Relaxed structures from a DFT study of these cases:
- the Σ3 (112)[1-10] symmetric tilt grain boundary in bcc Mo; pulled along its normal at 0 K with the lateral lattice held, 20-site bicrystal 2.7 Å across at its narrowest with boundaries 13 Å apart
- a perfect crystal of bcc Mo; pulled normal to (112) at 0 K with the lateral lattice held and no shear, in its smallest cell

They can include metastable forms, forms that only their symmetry keeps from distorting, and reference structures, such as a clean host or a free molecule. Many lattices were held, and may come from another functional. Learned potentials proposed many of the starting structures, and made any amorphous part.

A periodic cell (20 Mo atoms), relaxed in r2SCAN with the lattice held, which leaves a tensile stress of 0.5 GPa along z:
20
Lattice="4.4621 0 0 0 2.7325 0 0 0 25.9064" pbc="T T T"
Mo 2.231 0.479 0.004
Mo 0 2.282 1.369
Mo 2.231 1.385 2.62
Mo 0 0.457 3.906
Mo 2.231 2.276 5.185
Mo 0 1.366 6.481
Mo 2.231 0.457 7.776
Mo 0 2.276 9.055
Mo 2.232 1.348 10.341
Mo 0.001 0.45 11.593
Mo 2.232 2.254 12.957
Mo 0.001 0.455 14.322
Mo 2.232 1.351 15.573
Mo 0.001 2.278 16.859
Mo 2.232 0.458 18.139
Mo 0.001 1.366 19.434
Mo 2.232 2.275 20.729
Mo 0 0.456 22.008
Mo 2.231 1.383 23.295
Mo 0 2.279 24.545

A periodic cell (20 Mo atoms), relaxed in r2SCAN with the lattice held, which leaves a tensile stress of 11.5 GPa along z:
20
Lattice="4.4621 0 0 0 2.7325 0 0 0 26.6836" pbc="T T T"
Mo 2.229 0.428 0.009
Mo 4.46 2.235 1.419
Mo 2.229 1.351 2.707
Mo 4.46 0.432 4.03
Mo 2.229 2.261 5.349
Mo 4.46 1.358 6.68
Mo 2.229 0.455 8.01
Mo 4.46 2.283 9.329
Mo 2.229 1.365 10.652
Mo 4.46 0.48 11.941
Mo 2.229 2.294 13.35
Mo 4.46 0.489 14.761
Mo 2.229 1.372 16.048
Mo 4.46 2.291 17.372
Mo 2.229 0.461 18.691
Mo 4.46 1.364 20.022
Mo 2.229 2.266 21.352
Mo 4.46 0.437 22.671
Mo 2.229 1.355 23.994
Mo 4.46 2.24 25.283

A periodic cell (20 Mo atoms), relaxed in r2SCAN with the lattice held, which leaves a tensile stress of 20.2 GPa along z:
20
Lattice="4.4621 0 0 0 2.7325 0 0 0 27.4608" pbc="T T T"
Mo 2.231 0.378 0.01
Mo 0 2.199 1.462
Mo 2.231 1.329 2.792
Mo 0 0.422 4.152
Mo 2.231 2.261 5.51
Mo 0 1.366 6.874
Mo 2.231 0.471 8.239
Mo 0 2.311 9.596
Mo 2.231 1.403 10.957
Mo 0 0.534 12.284
Mo 2.231 2.351 13.741
Mo 0 0.528 15.192
Mo 2.231 1.399 16.522
Mo 0 2.306 17.881
Mo 2.231 0.468 19.24
Mo 0 1.362 20.603
Mo 2.231 2.258 21.969
Mo 0 0.418 23.326
Mo 2.231 1.326 24.687
Mo 0 2.195 26.015

A periodic cell (20 Mo atoms), relaxed in r2SCAN with the lattice held, which leaves a tensile stress of 26.7 GPa along z:
20
Lattice="4.4621 0 0 0 2.7325 0 0 0 28.238" pbc="T T T"
Mo 2.232 0.306 0.01
Mo 0.001 2.146 1.513
Mo 2.232 1.294 2.887
Mo 0.001 0.4 4.286
Mo 2.232 2.251 5.676
Mo 0.001 1.363 7.071
Mo 2.232 0.477 8.464
Mo 0.001 2.326 9.854
Mo 2.232 1.433 11.252
Mo 0.002 0.58 12.629
Mo 2.233 2.424 14.127
Mo 0.002 0.586 15.632
Mo 2.232 1.437 17.006
Mo 0.001 2.332 18.405
Mo 2.232 0.481 19.794
Mo 0.002 1.368 21.19
Mo 2.232 2.254 22.583
Mo 0.002 0.405 23.974
Mo 2.232 1.298 25.371
Mo 0.001 2.15 26.747

A periodic cell (20 Mo atoms), relaxed in r2SCAN with the lattice held, which leaves a tensile stress of 31.8 GPa along z:
20
Lattice="4.4621 0 0 0 2.7325 0 0 0 29.0151" pbc="T T T"
Mo 2.236 0.247 0.006
Mo 0.004 2.103 1.557
Mo 2.235 1.265 2.974
Mo 0.005 0.382 4.411
Mo 2.236 2.243 5.834
Mo 0.004 1.367 7.262
Mo 2.235 0.491 8.688
Mo 0.004 2.351 10.113
Mo 2.235 1.47 11.548
Mo 0.005 0.63 12.968
Mo 2.235 2.491 14.513
Mo 0.004 0.635 16.065
Mo 2.235 1.473 17.482
Mo 0.004 2.356 18.919
Mo 2.235 0.494 20.34
Mo 0.004 1.371 21.77
Mo 2.235 2.247 23.195
Mo 0.004 0.387 24.621
Mo 2.235 1.268 26.055
Mo 0.004 2.107 27.476

A periodic cell (20 Mo atoms), relaxed in r2SCAN with the lattice held, which leaves a tensile stress of 35.4 GPa along z:
20
Lattice="4.4621 0 0 0 2.7325 0 0 0 29.7923" pbc="T T T"
Mo 2.229 0.194 0
Mo 4.461 2.054 1.59
Mo 2.229 1.225 3.045
Mo 4.46 0.352 4.519
Mo 2.23 2.225 5.981
Mo 4.46 1.362 7.452
Mo 2.23 0.501 8.919
Mo 4.461 2.372 10.384
Mo 2.23 1.501 11.855
Mo 4.461 0.672 13.314
Mo 2.23 2.536 14.897
Mo 0 0.675 16.486
Mo 2.231 1.504 17.942
Mo 0 2.376 19.415
Mo 2.232 0.504 20.877
Mo 0 1.366 22.348
Mo 2.231 2.228 23.814
Mo 4.461 0.357 25.28
Mo 2.23 1.227 26.75
Mo 0 2.057 28.21

A periodic cell (20 Mo atoms), relaxed in r2SCAN with the lattice held, which leaves a tensile stress of 38.5 GPa along z:
20
Lattice="4.4621 0 0 0 2.7325 0 0 0 30.5695" pbc="T T T"
Mo 2.233 0.168 0.008
Mo 0.003 2.031 1.629
Mo 2.233 1.205 3.131
Mo 0.002 0.343 4.635
Mo 2.233 2.218 6.141
Mo 0.003 1.367 7.644
Mo 2.234 0.511 9.158
Mo 0.003 2.392 10.655
Mo 2.233 1.525 12.168
Mo 0.002 0.701 13.659
Mo 2.233 2.556 15.296
Mo 0.001 0.692 16.914
Mo 2.234 1.519 18.417
Mo 0.002 2.381 19.92
Mo 2.233 0.505 21.426
Mo 0.002 1.357 22.929
Mo 2.233 2.213 24.442
Mo 0.002 0.333 25.939
Mo 2.234 1.199 27.452
Mo 0.003 2.023 28.945

A periodic cell (20 Mo atoms), relaxed in r2SCAN with the lattice held, which leaves a tensile stress of 40.7 GPa along z:
20
Lattice="4.4621 0 0 0 2.7325 0 0 0 31.3467" pbc="T T T"
Mo 2.23 0.16 0.011
Mo 4.461 2.02 1.665
Mo 2.23 1.195 3.211
Mo 4.461 0.338 4.749
Mo 2.231 2.216 6.294
Mo 4.461 1.369 7.835
Mo 2.231 0.518 9.388
Mo 4.461 2.4 10.922
Mo 2.23 1.539 12.471
Mo 0 0.716 14.005
Mo 2.229 2.568 15.68
Mo 4.462 0.708 17.337
Mo 2.23 1.534 18.886
Mo 0 2.389 20.421
Mo 2.23 0.512 21.97
Mo 4.461 1.357 23.507
Mo 2.231 2.21 25.065
Mo 4.462 0.324 26.592
Mo 2.23 1.188 28.148
Mo 0.001 2.008 29.676

A periodic cell (20 Mo atoms), relaxed in r2SCAN with the lattice held, which leaves a tensile stress of 40.7 GPa along z:
20
Lattice="4.4621 0 0 0 2.7325 0 0 0 31.541" pbc="T T T"
Mo 2.232 0.185 0.114
Mo 0.003 2.087 1.644
Mo 2.234 1.233 3.283
Mo 0.004 0.406 4.751
Mo 2.235 2.256 6.375
Mo 0.004 1.432 7.842
Mo 2.235 0.554 9.478
Mo 0.003 2.469 10.941
Mo 2.235 1.582 12.57
Mo 0.003 0.773 14.026
Mo 2.237 2.536 15.889
Mo 0.004 0.634 17.415
Mo 2.235 1.489 19.057
Mo 0.004 2.316 20.523
Mo 2.236 0.467 22.148
Mo 0.005 1.291 23.614
Mo 2.236 2.169 25.25
Mo 0.004 0.255 26.714
Mo 2.236 1.142 28.34
Mo 0.007 1.951 29.798

A periodic cell (20 Mo atoms), relaxed in PBEsol with the lattice held, which leaves a tensile stress of 0.5 GPa along z:
20
Lattice="4.4291 0 0 0 2.7123 0 0 0 25.7149" pbc="T T T"
Mo 4.421 2.254 1.347
Mo 2.207 1.365 2.588
Mo 4.421 0.449 3.866
Mo 2.207 2.257 5.137
Mo 4.421 1.355 6.421
Mo 2.207 0.453 7.707
Mo 4.421 2.262 8.977
Mo 2.207 1.345 10.255
Mo 4.421 0.458 11.495
Mo 2.207 2.233 12.851
Mo 4.421 0.448 14.204
Mo 2.207 1.337 15.446
Mo 4.421 2.254 16.724
Mo 2.206 0.446 17.994
Mo 4.421 1.348 19.279
Mo 2.207 2.251 20.564
Mo 4.421 0.442 21.834
Mo 2.207 1.36 23.112
Mo 4.421 2.248 24.353
Mo 2.207 0.471 25.708

A periodic cell (20 Mo atoms), relaxed in PBEsol with the lattice held, which leaves a tensile stress of 11.9 GPa along z:
20
Lattice="4.4291 0 0 0 2.7123 0 0 0 26.4864" pbc="T T T"
Mo 4.411 2.216 1.388
Mo 2.196 1.338 2.666
Mo 4.411 0.429 3.981
Mo 2.197 2.246 5.291
Mo 4.411 1.349 6.612
Mo 2.197 0.453 7.932
Mo 4.411 2.269 9.242
Mo 2.197 1.361 10.557
Mo 4.411 0.481 11.837
Mo 2.197 2.273 13.232
Mo 4.411 0.492 14.632
Mo 2.196 1.37 15.909
Mo 4.411 2.279 17.225
Mo 2.196 0.461 18.534
Mo 4.411 1.357 19.855
Mo 2.196 2.253 21.175
Mo 4.411 0.436 22.486
Mo 2.196 1.345 23.8
Mo 4.411 2.224 25.08
Mo 2.196 0.433 26.476

A periodic cell (20 Mo atoms), relaxed in PBEsol with the lattice held, which leaves a tensile stress of 20.8 GPa along z:
20
Lattice="4.4291 0 0 0 2.7123 0 0 0 27.2578" pbc="T T T"
Mo 4.412 2.18 1.433
Mo 2.198 1.314 2.75
Mo 4.413 0.415 4.101
Mo 2.198 2.241 5.45
Mo 4.412 1.352 6.806
Mo 2.198 0.464 8.16
Mo 4.413 2.29 9.509
Mo 2.198 1.391 10.861
Mo 4.412 0.525 12.179
Mo 2.198 2.321 13.619
Mo 4.412 0.529 15.061
Mo 2.198 1.395 16.378
Mo 4.412 2.294 17.73
Mo 2.198 0.467 19.079
Mo 4.412 1.356 20.434
Mo 2.198 2.245 21.789
Mo 4.412 0.419 23.139
Mo 2.198 1.317 24.49
Mo 4.412 2.183 25.808
Mo 2.198 0.388 27.249

A periodic cell (20 Mo atoms), relaxed in PBEsol with the lattice held, which leaves a tensile stress of 27.5 GPa along z:
20
Lattice="4.4291 0 0 0 2.7123 0 0 0 28.0293" pbc="T T T"
Mo 4.408 2.139 1.474
Mo 2.194 1.287 2.835
Mo 4.408 0.4 4.223
Mo 2.193 2.235 5.607
Mo 4.408 1.354 6.993
Mo 2.194 0.472 8.381
Mo 4.408 2.308 9.764
Mo 2.194 1.421 11.153
Mo 4.408 0.569 12.513
Mo 2.194 2.375 14.002
Mo 4.408 0.565 15.488
Mo 2.193 1.418 16.85
Mo 4.408 2.305 18.238
Mo 2.194 0.47 19.621
Mo 4.408 1.352 21.008
Mo 2.194 2.234 22.395
Mo 4.408 0.398 23.779
Mo 2.194 1.286 25.167
Mo 4.408 2.138 26.528
Mo 2.194 0.331 28.015

A periodic cell (20 Mo atoms), relaxed in PBEsol with the lattice held, which leaves a tensile stress of 32.8 GPa along z:
20
Lattice="4.4291 0 0 0 2.7123 0 0 0 28.8007" pbc="T T T"
Mo 4.409 2.101 1.515
Mo 2.195 1.261 2.921
Mo 4.409 0.384 4.346
Mo 2.194 2.227 5.762
Mo 4.409 1.354 7.181
Mo 2.194 0.481 8.601
Mo 4.409 2.325 10.017
Mo 2.194 1.446 11.442
Mo 4.409 0.607 12.848
Mo 2.194 2.429 14.383
Mo 4.409 0.604 15.915
Mo 2.195 1.444 17.322
Mo 4.409 2.322 18.746
Mo 2.195 0.479 20.163
Mo 4.409 1.352 21.581
Mo 2.195 2.226 23.001
Mo 4.409 0.382 24.417
Mo 2.195 1.26 25.842
Mo 4.409 2.1 27.248
Mo 2.194 0.277 28.782

A periodic cell (20 Mo atoms), relaxed in PBEsol with the lattice held, which leaves a tensile stress of 36.7 GPa along z:
20
Lattice="4.4291 0 0 0 2.7123 0 0 0 29.5722" pbc="T T T"
Mo 4.414 2.061 1.55
Mo 2.199 1.231 2.995
Mo 4.414 0.361 4.456
Mo 2.199 2.214 5.909
Mo 4.414 1.351 7.369
Mo 2.199 0.49 8.826
Mo 4.413 2.341 10.282
Mo 2.199 1.472 11.741
Mo 4.413 0.641 13.187
Mo 2.198 2.468 14.761
Mo 4.414 0.642 16.336
Mo 2.199 1.473 17.781
Mo 4.413 2.343 19.241
Mo 2.199 0.491 20.695
Mo 4.413 1.354 22.154
Mo 2.199 2.215 23.611
Mo 4.413 0.364 25.068
Mo 2.199 1.233 26.527
Mo 4.413 2.064 27.973
Mo 2.198 0.235 29.544

A periodic cell (20 Mo atoms), relaxed in PBEsol with the lattice held, which leaves a tensile stress of 39.8 GPa along z:
20
Lattice="4.4291 0 0 0 2.7123 0 0 0 30.3436" pbc="T T T"
Mo 4.408 2.044 1.591
Mo 2.192 1.216 3.081
Mo 4.407 0.354 4.573
Mo 2.193 2.208 6.069
Mo 4.408 1.354 7.562
Mo 2.193 0.496 9.063
Mo 4.408 2.354 10.551
Mo 2.193 1.488 12.05
Mo 4.407 0.663 13.531
Mo 2.194 2.485 15.154
Mo 4.407 0.656 16.764
Mo 2.193 1.483 18.253
Mo 4.407 2.346 19.745
Mo 2.193 0.491 21.24
Mo 4.407 1.345 22.733
Mo 2.193 2.202 24.233
Mo 4.408 0.345 25.723
Mo 2.193 1.21 27.222
Mo 4.408 2.036 28.703
Mo 2.191 0.213 30.327

A periodic cell (20 Mo atoms), relaxed in PBEsol with the lattice held, which leaves a tensile stress of 42.1 GPa along z:
20
Lattice="4.4291 0 0 0 2.7123 0 0 0 31.1151" pbc="T T T"
Mo 4.404 2.041 1.63
Mo 2.19 1.213 3.166
Mo 4.404 0.354 4.688
Mo 2.19 2.207 6.223
Mo 4.405 1.356 7.749
Mo 2.19 0.499 9.294
Mo 4.404 2.358 10.812
Mo 2.19 1.494 12.351
Mo 4.403 0.669 13.868
Mo 2.192 2.483 15.546
Mo 4.403 0.656 17.186
Mo 2.189 1.485 18.725
Mo 4.404 2.343 20.245
Mo 2.19 0.491 21.783
Mo 4.403 1.341 23.307
Mo 2.189 2.199 24.853
Mo 4.404 0.339 26.37
Mo 2.189 1.205 27.91
Mo 4.404 2.03 29.427
Mo 2.189 0.215 31.101

A periodic cell (20 Mo atoms), relaxed in PBEsol with the lattice held, which leaves a tensile stress of 42.9 GPa along z:
20
Lattice="4.4291 0 0 0 2.7123 0 0 0 31.5008" pbc="T T T"
Mo 4.399 2.031 1.654
Mo 2.188 1.203 3.201
Mo 4.402 0.341 4.752
Mo 2.186 2.199 6.291
Mo 4.402 1.343 7.85
Mo 2.188 0.491 9.397
Mo 4.402 2.344 10.945
Mo 2.188 1.486 12.489
Mo 4.404 0.656 14.044
Mo 2.186 2.474 15.722
Mo 4.404 0.656 17.405
Mo 2.188 1.484 18.954
Mo 4.403 2.343 20.501
Mo 2.189 0.486 22.045
Mo 4.403 1.34 23.599
Mo 2.188 2.194 25.152
Mo 4.403 0.338 26.694
Mo 2.189 1.2 28.243
Mo 4.401 2.028 29.79
Mo 2.193 0.211 31.477

A periodic cell (20 Mo atoms), relaxed in RPBE with the lattice held, which leaves a tensile stress of 0.4 GPa along z:
20
Lattice="4.4933 0 0 0 2.7516 0 0 0 26.0875" pbc="T T T"
Mo 2.241 0.483 0.003
Mo 4.488 2.299 1.377
Mo 2.241 1.393 2.636
Mo 4.488 0.461 3.932
Mo 2.241 2.294 5.22
Mo 4.488 1.379 6.524
Mo 2.241 0.463 7.828
Mo 4.487 2.297 9.116
Mo 2.241 1.364 10.412
Mo 4.488 0.46 11.67
Mo 2.241 2.268 13.046
Mo 4.488 0.456 14.421
Mo 2.241 1.36 15.68
Mo 4.488 2.292 16.976
Mo 2.241 0.457 18.264
Mo 4.488 1.372 19.567
Mo 2.241 2.287 20.872
Mo 4.488 0.452 22.16
Mo 2.241 1.384 23.456
Mo 4.487 2.286 24.714

A periodic cell (20 Mo atoms), relaxed in RPBE with the lattice held, which leaves a tensile stress of 10.5 GPa along z:
20
Lattice="4.4933 0 0 0 2.7516 0 0 0 26.8701" pbc="T T T"
Mo 2.239 0.441 0.005
Mo 4.486 2.262 1.423
Mo 2.239 1.368 2.721
Mo 4.485 0.442 4.053
Mo 2.239 2.284 5.381
Mo 4.485 1.375 6.721
Mo 2.239 0.464 8.061
Mo 4.485 2.307 9.389
Mo 2.238 1.381 10.722
Mo 4.485 0.487 12.019
Mo 2.238 2.307 13.437
Mo 4.485 0.492 14.859
Mo 2.238 1.384 16.155
Mo 4.485 2.308 17.488
Mo 2.238 0.465 18.816
Mo 4.485 1.373 20.156
Mo 2.239 2.282 21.496
Mo 4.485 0.439 22.824
Mo 2.239 1.363 24.158
Mo 4.485 2.255 25.454

A periodic cell (20 Mo atoms), relaxed in RPBE with the lattice held, which leaves a tensile stress of 18.4 GPa along z:
20
Lattice="4.4933 0 0 0 2.7516 0 0 0 27.6527" pbc="T T T"
Mo 2.243 0.385 -0.003
Mo 4.489 2.215 1.46
Mo 2.243 1.335 2.798
Mo 4.49 0.422 4.167
Mo 2.243 2.274 5.535
Mo 4.49 1.372 6.909
Mo 2.243 0.471 8.284
Mo 4.49 2.323 9.651
Mo 2.243 1.409 11.022
Mo 4.49 0.529 12.357
Mo 2.244 2.352 13.823
Mo 4.49 0.523 15.286
Mo 2.243 1.402 16.623
Mo 4.49 2.316 17.993
Mo 2.243 0.463 19.361
Mo 4.49 1.365 20.735
Mo 2.243 2.266 22.111
Mo 4.49 0.413 23.477
Mo 2.243 1.328 24.848
Mo 4.489 2.207 26.183

A periodic cell (20 Mo atoms), relaxed in RPBE with the lattice held, which leaves a tensile stress of 24.4 GPa along z:
20
Lattice="4.4933 0 0 0 2.7516 0 0 0 28.4353" pbc="T T T"
Mo 4.486 2.17 1.506
Mo 2.239 1.306 2.889
Mo 4.486 0.405 4.296
Mo 2.239 2.267 5.698
Mo 4.486 1.373 7.103
Mo 2.239 0.479 8.512
Mo 4.486 2.341 9.911
Mo 2.239 1.438 11.321
Mo 4.486 0.575 12.699
Mo 2.239 2.411 14.216
Mo 4.486 0.564 15.723
Mo 2.238 1.429 17.106
Mo 4.485 2.33 18.513
Mo 2.239 0.47 19.915
Mo 4.486 1.364 21.321
Mo 2.239 2.259 22.729
Mo 4.486 0.397 24.129
Mo 2.239 1.3 25.538
Mo 4.486 2.164 26.918
Mo 2.239 0.325 28.431

A periodic cell (20 Mo atoms), relaxed in RPBE with the lattice held, which leaves a tensile stress of 29.0 GPa along z:
20
Lattice="4.4933 0 0 0 2.7516 0 0 0 29.218" pbc="T T T"
Mo 4.487 2.132 1.551
Mo 2.24 1.281 2.978
Mo 4.487 0.39 4.423
Mo 2.24 2.26 5.858
Mo 4.487 1.374 7.296
Mo 2.24 0.488 8.736
Mo 4.487 2.358 10.17
Mo 2.24 1.466 11.616
Mo 4.486 0.615 13.041
Mo 2.242 2.472 14.602
Mo 4.486 0.615 16.159
Mo 2.24 1.467 17.587
Mo 4.487 2.359 19.032
Mo 2.239 0.489 20.466
Mo 4.487 1.375 21.906
Mo 2.239 2.26 23.343
Mo 4.487 0.391 24.779
Mo 2.24 1.282 26.223
Mo 4.486 2.134 27.651
Mo 2.24 0.276 29.209

A periodic cell (20 Mo atoms), relaxed in RPBE with the lattice held, which leaves a tensile stress of 32.4 GPa along z:
20
Lattice="4.4933 0 0 0 2.7516 0 0 0 30.0006" pbc="T T T"
Mo 4.477 2.091 1.597
Mo 2.231 1.25 3.056
Mo 4.478 0.364 4.543
Mo 2.232 2.245 6.01
Mo 4.477 1.368 7.496
Mo 2.231 0.496 8.967
Mo 4.477 2.372 10.447
Mo 2.23 1.492 11.922
Mo 4.476 0.647 13.396
Mo 2.231 2.513 14.987
Mo 4.477 0.658 16.596
Mo 2.23 1.499 18.057
Mo 4.477 2.384 19.544
Mo 2.23 0.504 21.011
Mo 4.477 1.381 22.496
Mo 2.23 2.254 23.967
Mo 4.477 0.379 25.447
Mo 2.23 1.259 26.922
Mo 4.477 2.104 28.397
Mo 2.232 0.237 29.985

A periodic cell (20 Mo atoms), relaxed in RPBE with the lattice held, which leaves a tensile stress of 35.0 GPa along z:
20
Lattice="4.4933 0 0 0 2.7516 0 0 0 30.7832" pbc="T T T"
Mo 4.486 2.082 1.633
Mo 2.24 1.244 3.139
Mo 4.486 0.366 4.657
Mo 2.239 2.249 6.168
Mo 4.486 1.381 7.686
Mo 2.239 0.512 9.203
Mo 4.486 2.394 10.715
Mo 2.239 1.517 12.231
Mo 4.486 0.679 13.74
Mo 2.24 2.537 15.381
Mo 4.486 0.68 17.024
Mo 2.239 1.518 18.531
Mo 4.486 2.396 20.049
Mo 2.24 0.514 21.56
Mo 4.487 1.382 23.077
Mo 2.241 2.25 24.596
Mo 4.488 0.367 26.106
Mo 2.241 1.244 27.624
Mo 4.486 2.082 29.13
Mo 2.242 0.224 30.774

A periodic cell (20 Mo atoms), relaxed in RPBE with the lattice held, which leaves a tensile stress of 36.9 GPa along z:
20
Lattice="4.4933 0 0 0 2.7516 0 0 0 31.5659" pbc="T T T"
Mo 4.482 2.085 1.666
Mo 2.233 1.244 3.224
Mo 4.48 0.374 4.768
Mo 2.233 2.254 6.324
Mo 4.48 1.393 7.87
Mo 2.233 0.524 9.438
Mo 4.48 2.413 10.973
Mo 2.233 1.536 12.537
Mo 4.482 0.702 14.075
Mo 2.23 2.55 15.776
Mo 4.482 0.696 17.45
Mo 2.234 1.535 19.004
Mo 4.481 2.408 20.553
Mo 2.235 0.526 22.103
Mo 4.482 1.391 23.656
Mo 2.235 2.258 25.214
Mo 4.481 0.372 26.759
Mo 2.234 1.246 28.313
Mo 4.483 2.084 29.861
Mo 2.229 0.232 31.553

A periodic cell (1 Mo atom), relaxed in r2SCAN with the lattice held, which leaves a tensile stress of 0.1 GPa along z:
1
Lattice="0 0.9108 2.5762 0 2.7325 0 -2.2311 -0.9108 1.2881" pbc="T T T"
Mo 0 0 0

A periodic cell (1 Mo atom), relaxed in r2SCAN with the lattice held, which leaves a tensile stress of 11.7 GPa along z:
1
Lattice="0 0.9108 2.6535 0 2.7325 0 -2.2311 -0.9108 1.3267" pbc="T T T"
Mo 0 0 0

A periodic cell (1 Mo atom), relaxed in r2SCAN with the lattice held, which leaves a tensile stress of 20.7 GPa along z:
1
Lattice="0 0.9108 2.7308 0 2.7325 0 -2.2311 -0.9108 1.3654" pbc="T T T"
Mo 0 0 0
